Crystal record: LaPd5 (F-43m)

This crystal was built from LaAg5 (F-43m; itself a constructed crystal) by replacing Ag by Cu, then replacing Cu by Pd.

We optimised the atoms and lattice with plane-wave r2SCAN, keeping the symmetry. For comparison we relaxed it with the hybrid HSE06, PBEsol and the machine-learned potential SevenNet-0.

Computing times, on virtual CPUs of a shared AMD EPYC server
Method | k-points | One run
r2SCAN | 10×10×10 | 48 s on 1 CPU
PBEsol | 10×10×10 | 27 s on 1 CPU
r2SCAN+SOC | 10×10×10 | 94 s on 1 CPU
HSE06 | 8×8×8 | 52 s on 8 CPUs
SevenNet-0 | n/a | under 1 s on 1 CPU
One run is the wall time to compute the 6-atom cell from scratch, at fixed geometry with those k-points, plus any analysis of its bands, orbitals and charges, which differs between methods.

HSE06 tends to make a metal's bands too wide and its moments too large, so a GGA is often nearer to measurement. The density of states is a broadened average over interpolated bands, and can be 20% or more from the value at the Fermi level itself.

Cubic, F-43m (No. 216), with a = 7.562 Å
Pd 4c (1/4, 1/4, 1/4), 16e (0.124, 0.124, 0.624)
La 4a (0, 0, 0)

Formation energy (eV/atom): r2SCAN gives −0.531, HSE06 gives −0.649, PBEsol gives −0.475, SevenNet-0 gives −0.577
Volume per atom (Å³): r2SCAN gives 18.02, HSE06 gives 18.08, PBEsol gives 17.46, SevenNet-0 gives 18.41
Bulk modulus (GPa): r2SCAN gives 134, HSE06 gives 126, PBEsol gives 145, SevenNet-0 gives 115
Density of states at E_F (states/eV per atom): r2SCAN gives 0.81, HSE06 gives 0.54, PBEsol gives 0.88
Shear modulus (GPa): r2SCAN gives 35, HSE06 gives 32, PBEsol gives 43, SevenNet-0 gives 30
Debye temperature from elasticity (K): r2SCAN gives 235, HSE06 gives 225, PBEsol gives 260, SevenNet-0 gives 221
Highest phonon at Γ (cm⁻¹): HSE06 gives 272, PBEsol gives 285, SevenNet-0 gives 259

It has no band gap in r2SCAN, and the states at the Fermi level are mainly Pd d. It has none in HSE06 either.

At 0 K, PBEsol finds no imaginary vibration at the zone centre.